Relaxed structures: Fm-3m Al(111) on Fm-3m Cs2TeCl6(111)

7 cells of Al(111) on 1 of Cs2TeCl6(111), with [3-1-2] along [10-1]; the film is strained by −1.3% and −1.3% in the plane and +1.3% along its normal. The learned potential PET-MAD placed the film on the substrate, for up to three pairs of terminations. DFT then relaxed up to 6 Å on each side of the interface, with the rest of the substrate held and the rest of the film rigid, and the same atoms of each slab alone.

The interface (Al42Cl24Cs8Te4), relaxed in r2SCAN+rVV10:
78
Lattice="7.3418 0 0 -3.6709 6.3582 0 0 0 50.4" pbc="T T F"
Cl 1.823 1.06 6.795
Cl 5.518 1.053 6.799
Cl 3.67 4.254 6.789
Cs 0.005 4.24 6.869
Te 0.003 0.001 8.231
Cl 0.001 2.074 9.74
Cl -1.871 5.323 9.74
Cl 1.874 5.322 9.74
Cs 3.676 2.125 9.809
Cs 0 0 12.794
Cl 3.671 0.037 12.82
Cl 1.868 3.161 12.82
Cl 5.474 3.161 12.82
Te 3.671 2.119 14.292
Cl 1.868 1.078 15.765
Cl 5.474 1.078 15.765
Cs 0 4.239 15.791
Cl 3.671 4.202 15.765
Cs 3.671 2.119 18.788
Cl 0 2.157 18.815
Cl -1.803 5.28 18.815
Cl 1.803 5.28 18.815
Te 0 4.239 20.287
Cs 0 0 21.786
Cl -1.803 3.198 21.759
Cl 1.803 3.198 21.759
Cl 0 6.321 21.759
Cl 1.585 0.875 24.673
Cs -0.248 4.172 24.697
Cl 5.34 0.96 25.446
Cl 3.308 4.151 25.423
Te 2.801 5.879 27.016
Cs 2.479 1.5 27.716
Cl -0.942 1.684 29.161
Cl 3.916 4.22 29.227
Cl 0.012 5.094 29.357
Al -1 2.084 31.418
Al 4.212 3.956 31.496
Al -0.47 4.864 31.527
Al 1.11 0.304 31.993
Al 3.729 1.249 31.983
Al 1.603 3.026 31.989
Al 2.149 5.776 32.025
Al 4.803 2.433 34.221
Al 0.035 3.343 34.218
Al -2.038 5.12 34.22
Al 6.872 0.633 34.274
Al 2.158 1.52 34.282
Al 2.712 4.238 34.263
Al 0.565 6.035 34.254
Al 2.69 0.002 36.584
Al 5.312 0.91 36.584
Al 0.592 1.819 36.584
Al 3.214 2.727 36.584
Al -1.506 3.635 36.584
Al 1.117 4.543 36.584
Al 3.739 5.452 36.584
Al 1.117 0.305 38.909
Al 3.739 1.213 38.909
Al -0.981 2.121 38.909
Al 1.641 3.03 38.909
Al 4.263 3.938 38.909
Al -0.457 4.846 38.909
Al 2.165 5.755 38.909
Al 6.891 0.609 41.228
Al 2.172 1.517 41.228
Al 4.793 2.425 41.228
Al 0.074 3.334 41.228
Al 2.696 4.242 41.228
Al -2.024 5.15 41.228
Al 0.598 6.059 41.228
Al 5.323 0.906 43.566
Al 0.603 1.815 43.566
Al 3.226 2.723 43.566
Al -1.494 3.631 43.566
Al 1.128 4.54 43.566
Al 3.75 5.448 43.566
Al -0.97 6.356 43.566

The strained slab of Fm-3m Al(111) alone (Al42), relaxed in r2SCAN+rVV10:
42
Lattice="7.3418 0 0 -3.6709 6.3582 0 0 0 25.6" pbc="T T F"
Al 1.091 0.318 6.981
Al 3.713 1.226 6.981
Al -1.006 2.134 6.981
Al 1.616 3.043 6.981
Al 4.238 3.951 6.981
Al -0.482 4.859 6.981
Al 2.14 5.768 6.981
Al 6.862 0.628 9.318
Al 2.142 1.536 9.318
Al 4.764 2.445 9.318
Al 0.044 3.353 9.318
Al 2.666 4.261 9.318
Al -2.054 5.17 9.318
Al 0.569 6.078 9.318
Al 2.662 0.027 11.637
Al 5.284 0.935 11.637
Al 0.565 1.844 11.637
Al 3.187 2.752 11.637
Al -1.533 3.66 11.637
Al 1.089 4.569 11.637
Al 3.711 5.477 11.637
Al 1.089 0.33 13.963
Al 3.711 1.238 13.963
Al -1.008 2.146 13.963
Al 1.614 3.055 13.963
Al 4.236 3.963 13.963
Al -0.484 4.871 13.963
Al 2.138 5.78 13.963
Al 6.864 0.634 16.282
Al 2.144 1.542 16.282
Al 4.766 2.45 16.282
Al 0.046 3.359 16.282
Al 2.668 4.267 16.282
Al -2.051 5.175 16.282
Al 0.571 6.084 16.282
Al 2.674 0.023 18.619
Al 5.296 0.931 18.619
Al 0.576 1.84 18.619
Al 3.198 2.748 18.619
Al -1.522 3.656 18.619
Al 1.1 4.565 18.619
Al 3.723 5.473 18.619
